Relaxed structures: Pmc21 ScAlN2(010) [wurtzite (10-10)] on Cmcm Sr2Ta2O7(010)

4 cells of ScAlN2(010) on 3 of Sr2Ta2O7(010), with [100] along [10-1]; the film is strained by +4.4% and −1.4% in the plane and −1.5% along its normal. The learned potential PET-MAD placed the film on the substrate, for up to three pairs of terminations. DFT then relaxed up to 6 Å on each side of the interface, with the rest of the substrate held and the rest of the film rigid, and the same atoms of each slab alone.

The interface (32 Al, 64 N, 84 O, 32 Sc, 24 Sr and 24 Ta atoms), relaxed in r2SCAN+rVV10:
260
Lattice="3.9549 5.6893 0 -7.9098 5.6893 0 0 0 61.44" pbc="T T F"
O -1.976 2.858 6.703
O 1.979 2.858 6.703
O -5.932 5.657 6.715
O -1.977 5.657 6.715
O 1.978 5.657 6.715
O -1.976 8.547 6.703
Sr -3.955 4.257 7.209
Sr 0 4.257 7.209
Sr -3.955 9.946 7.209
Ta -5.931 7.107 7.822
Ta -1.976 7.107 7.822
Ta 1.979 7.107 7.822
O 0 1.422 8.185
O -3.955 7.112 8.185
O 0 7.112 8.185
O -1.98 2.824 9.544
O -5.935 8.513 9.544
O -1.98 8.513 9.544
O -5.933 5.72 9.552
O -1.978 5.72 9.552
O 1.977 5.72 9.552
Sr 0.005 1.424 10.789
Ta -5.928 4.268 10.776
Ta -1.973 4.268 10.776
Ta 1.982 4.268 10.776
Sr -3.95 7.113 10.789
Sr 0.005 7.113 10.789
O -3.955 4.267 10.985
O 0 4.267 10.985
O -3.955 9.956 10.985
O -1.977 2.845 12.266
O 1.977 2.845 12.266
O -5.932 5.689 12.266
O -1.977 5.689 12.266
O 1.977 5.689 12.266
O -1.977 8.534 12.266
O 0 1.422 13.548
O -3.955 7.112 13.548
O 0 7.112 13.548
Sr -3.955 4.267 13.721
Sr 0 4.267 13.721
Sr -3.955 9.956 13.721
Ta -1.977 1.422 13.763
Ta -5.932 7.112 13.763
Ta -1.977 7.112 13.763
O -1.977 2.893 14.971
O 1.977 2.893 14.971
O -5.932 5.641 14.971
O -1.977 5.641 14.971
O 1.977 5.641 14.971
O -1.977 8.582 14.971
O -3.955 4.267 16.331
O 0 4.267 16.331
O -3.955 9.956 16.331
Ta -5.932 4.267 16.617
Ta -1.977 4.267 16.617
Ta 1.977 4.267 16.617
O -1.977 2.907 17.889
O 1.977 2.907 17.889
O -5.932 5.627 17.889
O -1.977 5.627 17.889
O 1.977 5.627 17.889
O -1.977 8.596 17.889
Sr 0 1.422 18.055
Sr -3.955 7.112 18.055
Sr 0 7.112 18.055
Sr -5.932 4.267 20.071
Sr -1.977 4.267 20.071
Sr 1.977 4.267 20.071
O 0 0.062 20.237
O 0 2.783 20.237
O -3.955 5.751 20.237
O 0 5.751 20.237
O -3.955 8.472 20.237
O 0 8.472 20.237
Ta 0 1.422 21.508
Ta -3.955 7.112 21.508
Ta 0 7.112 21.508
O -1.977 1.422 21.794
O -5.932 7.112 21.794
O -1.977 7.112 21.794
O 0 0.048 23.154
O 0 2.796 23.154
O -3.955 5.737 23.154
O 0 5.737 23.154
O -3.955 8.486 23.154
O 0 8.486 23.154
Sr -1.977 1.422 24.404
Ta -3.955 4.267 24.362
Ta 0 4.267 24.362
Sr -5.932 7.112 24.404
Sr -1.977 7.112 24.404
Ta -3.955 9.956 24.362
O -5.932 4.267 24.578
O -1.977 4.267 24.578
O 1.977 4.267 24.578
O 0 0 25.859
O -3.955 2.845 25.859
O 0 2.845 25.859
O -3.955 5.689 25.859
O 0 5.689 25.859
O -3.955 8.534 25.859
O -1.981 1.426 27.065
O -5.953 7.137 27.205
O -1.956 7.085 27.183
Ta -0.019 1.399 27.335
Sr 1.981 4.226 27.326
Sr -5.929 4.272 27.329
Sr -1.984 4.311 27.333
Ta 0.014 7.136 27.334
Ta -3.951 7.114 27.367
O -3.802 2.908 28.525
O -3.975 5.644 28.544
O 3.781 5.629 28.522
O -3.905 8.584 28.547
O -0.197 2.84 28.638
O 0.191 5.687 28.635
O -5.944 4.352 29.823
O 1.966 3.86 29.98
O -1.969 4.63 30.01
Sr -2.006 1.452 30.268
Ta 0.008 4.265 30.267
Ta -4.004 4.391 30.286
Ta -3.92 9.853 30.278
O -3.898 2.807 31.158
O 3.779 5.731 31.157
Sr -6.184 7.279 31.395
O -0.43 2.944 31.503
O 0.463 5.577 31.49
O -4.243 5.684 31.59
Sr -1.737 6.833 31.612
O -3.6 8.569 31.583
Sc -1.175 3.088 33.632
Sc 1.024 5.685 33.71
Sc -4.744 5.631 33.783
N -0.719 6.94 33.826
N -6.549 6.973 33.763
Sc -3.306 8.82 33.76
N -2.833 4.293 33.888
N 2.97 4.307 33.915
Al -0.086 0.255 34.584
N -1.645 1.358 34.632
Al -0.158 8.606 34.611
Al 1.776 2.955 34.66
N 0.23 4.064 34.718
Al -2.038 5.885 34.717
N -3.582 7.016 34.727
N -1.708 9.732 34.681
N -3.649 2.677 36.412
N -7.596 5.559 36.387
N -5.639 8.371 36.441
Al -2.107 1.604 36.466
Al -6.082 4.44 36.482
Al -0.146 4.426 36.527
N -1.656 5.54 36.494
Al -4.098 7.294 36.515
Sc 0.928 1.519 37.442
N -0.833 2.794 37.388
Sc -3.026 4.355 37.428
Sc 2.923 4.378 37.408
N -4.782 5.641 37.363
N 1.17 5.648 37.358
Sc -1.039 7.231 37.447
N -2.815 8.513 37.386
Sc -1.04 2.947 39.505
N -2.808 4.23 39.549
Sc -4.995 5.792 39.505
Sc 0.937 5.792 39.505
N -6.763 7.074 39.549
N -0.83 7.074 39.549
Sc -3.018 8.637 39.505
N -4.785 9.919 39.549
Al -0.136 0.164 40.434
Al -4.091 3.008 40.434
Al 1.841 3.008 40.434
Al -2.114 5.853 40.434
N -1.665 1.266 40.535
N -5.62 4.11 40.535
N 0.312 4.11 40.535
N -3.642 6.955 40.535
N -3.643 2.69 42.216
N -7.597 5.534 42.216
N -1.665 5.534 42.216
N -5.62 8.379 42.216
Al -2.114 1.586 42.318
Al -6.069 4.431 42.318
Al -0.136 4.431 42.318
Al -4.091 7.275 42.318
Sc 0.939 1.524 43.247
N -0.832 2.81 43.204
Sc -3.015 4.369 43.247
Sc 2.917 4.369 43.247
N -4.787 5.654 43.204
N 1.145 5.654 43.204
Sc -1.038 7.213 43.247
N -2.809 8.499 43.204
Sc -1.04 2.947 45.334
Sc -4.995 5.792 45.334
Sc 0.937 5.792 45.334
Sc -3.018 8.637 45.334
N -2.808 4.23 45.378
N -6.763 7.074 45.378
N -0.83 7.074 45.378
N -4.785 9.919 45.378
Al -0.136 0.164 46.262
Al -4.091 3.008 46.262
Al 1.841 3.008 46.262
Al -2.114 5.853 46.262
N -1.665 1.266 46.364
N -5.62 4.11 46.364
N 0.312 4.11 46.364
N -3.642 6.955 46.364
N -3.643 2.69 48.045
N -7.597 5.534 48.045
N -1.665 5.534 48.045
N -5.62 8.379 48.045
Al -2.114 1.586 48.147
Al -6.069 4.431 48.147
Al -0.136 4.431 48.147
Al -4.091 7.275 48.147
N -0.832 2.81 49.033
N -4.787 5.654 49.033
N 1.145 5.654 49.033
N -2.809 8.499 49.033
Sc 0.939 1.524 49.075
Sc -3.015 4.369 49.075
Sc 2.917 4.369 49.075
Sc -1.038 7.213 49.075
Sc -1.035 2.949 51.157
N -2.806 4.231 51.201
Sc -4.99 5.793 51.157
Sc 0.942 5.793 51.157
N -6.761 7.076 51.201
N -0.829 7.076 51.201
Sc -3.013 8.638 51.157
N -4.784 9.921 51.201
Al -0.137 0.172 52.053
Al -4.092 3.017 52.053
Al 1.84 3.016 52.053
Al -2.115 5.861 52.053
N -1.662 1.269 52.156
N -5.617 4.113 52.156
N 0.315 4.113 52.156
N -3.64 6.958 52.156
N -3.636 2.689 53.85
N -7.591 5.534 53.85
N -1.659 5.534 53.85
N -5.613 8.378 53.85
Al -2.079 1.568 53.978
Al -6.034 4.413 53.978
Al -0.101 4.413 53.978
Al -4.056 7.257 53.978
Sc 0.899 1.556 54.778
N -0.763 2.762 54.765
Sc -3.055 4.401 54.778
Sc 2.877 4.401 54.778
N -4.718 5.606 54.765
N 1.214 5.606 54.765
Sc -1.078 7.246 54.778
N -2.741 8.451 54.765

The strained slab of Pmc21 ScAlN2(010) [wurtzite (10-10)] alone (32 Al, 64 N and 32 Sc atoms), relaxed in r2SCAN+rVV10:
128
Lattice="3.9549 5.6893 0 -7.9098 5.6893 0 0 0 34.56" pbc="T T F"
Sc -1.081 2.98 6.764
N -2.746 4.185 6.805
Sc -5.036 5.825 6.764
Sc 0.896 5.825 6.764
N -6.701 7.03 6.805
N -0.768 7.03 6.805
Sc -3.058 8.669 6.764
N -4.723 9.875 6.805
Al -0.112 0.151 7.588
Al -4.067 2.996 7.588
Al 1.865 2.996 7.588
Al -2.09 5.84 7.588
N -1.671 1.273 7.707
N -5.626 4.118 7.707
N 0.306 4.118 7.707
N -3.649 6.963 7.707
N -3.652 2.696 9.409
N -7.607 5.541 9.409
N -1.675 5.541 9.409
N -5.63 8.386 9.409
Al -2.127 1.601 9.509
Al -6.082 4.446 9.509
Al -0.149 4.446 9.509
Al -4.104 7.29 9.509
Sc 0.932 1.529 10.414
N -0.834 2.81 10.37
Sc -3.023 4.373 10.414
Sc 2.909 4.373 10.414
N -4.789 5.655 10.37
N 1.144 5.655 10.37
Sc -1.046 7.218 10.414
N -2.811 8.5 10.37
Sc -1.047 2.951 12.495
N -2.815 4.233 12.539
Sc -5.002 5.795 12.495
Sc 0.931 5.795 12.495
N -6.769 7.078 12.539
N -0.837 7.078 12.539
Sc -3.024 8.64 12.495
N -4.792 9.922 12.539
Al -0.143 0.167 13.423
Al -4.098 3.012 13.423
Al 1.834 3.012 13.423
Al -2.121 5.856 13.423
N -1.672 1.269 13.525
N -5.627 4.114 13.525
N 0.306 4.113 13.525
N -3.649 6.958 13.525
N -3.649 2.693 15.206
N -7.604 5.538 15.206
N -1.672 5.538 15.206
N -5.627 8.382 15.206
Al -2.121 1.589 15.308
Al -6.075 4.434 15.308
Al -0.143 4.434 15.308
Al -4.098 7.279 15.308
Sc 0.933 1.528 16.236
N -0.839 2.813 16.194
Sc -3.022 4.372 16.236
Sc 2.91 4.372 16.236
N -4.794 5.658 16.194
N 1.139 5.658 16.194
Sc -1.045 7.217 16.236
N -2.816 8.502 16.194
Sc -1.047 2.951 18.323
Sc -5.002 5.795 18.323
Sc 0.931 5.795 18.323
Sc -3.024 8.64 18.323
N -2.815 4.233 18.367
N -6.769 7.078 18.367
N -0.837 7.078 18.367
N -4.792 9.922 18.367
Al -0.143 0.167 19.252
Al -4.098 3.012 19.252
Al 1.834 3.012 19.252
Al -2.121 5.856 19.252
N -1.672 1.269 19.353
N -5.627 4.114 19.353
N 0.306 4.113 19.353
N -3.649 6.958 19.353
N -3.649 2.693 21.034
N -7.604 5.538 21.034
N -1.672 5.538 21.034
N -5.627 8.382 21.034
Al -2.121 1.589 21.136
Al -6.075 4.434 21.136
Al -0.143 4.434 21.136
Al -4.098 7.279 21.136
N -0.839 2.813 22.022
N -4.794 5.658 22.022
N 1.139 5.658 22.022
N -2.816 8.502 22.022
Sc 0.933 1.528 22.065
Sc -3.022 4.372 22.065
Sc 2.91 4.372 22.065
Sc -1.045 7.217 22.065
Sc -1.042 2.952 24.147
Sc -4.997 5.797 24.147
Sc 0.936 5.797 24.147
Sc -3.019 8.642 24.147
N -2.813 4.235 24.191
N -6.768 7.079 24.191
N -0.836 7.079 24.191
N -4.791 9.924 24.191
Al -0.144 0.175 25.043
Al -4.099 3.02 25.043
Al 1.834 3.02 25.043
Al -2.121 5.864 25.043
N -1.669 1.272 25.145
N -5.624 4.117 25.145
N 0.308 4.117 25.145
N -3.646 6.961 25.145
N -3.643 2.692 26.84
N -7.598 5.537 26.84
N -1.665 5.537 26.84
N -5.62 8.382 26.84
Al -2.086 1.571 26.967
Al -6.041 4.416 26.967
Al -0.108 4.416 26.967
Al -4.063 7.261 26.967
Sc 0.893 1.56 27.767
N -0.77 2.765 27.754
Sc -3.062 4.404 27.767
Sc 2.87 4.404 27.767
N -4.725 5.61 27.754
N 1.208 5.61 27.754
Sc -1.085 7.249 27.767
N -2.747 8.454 27.754
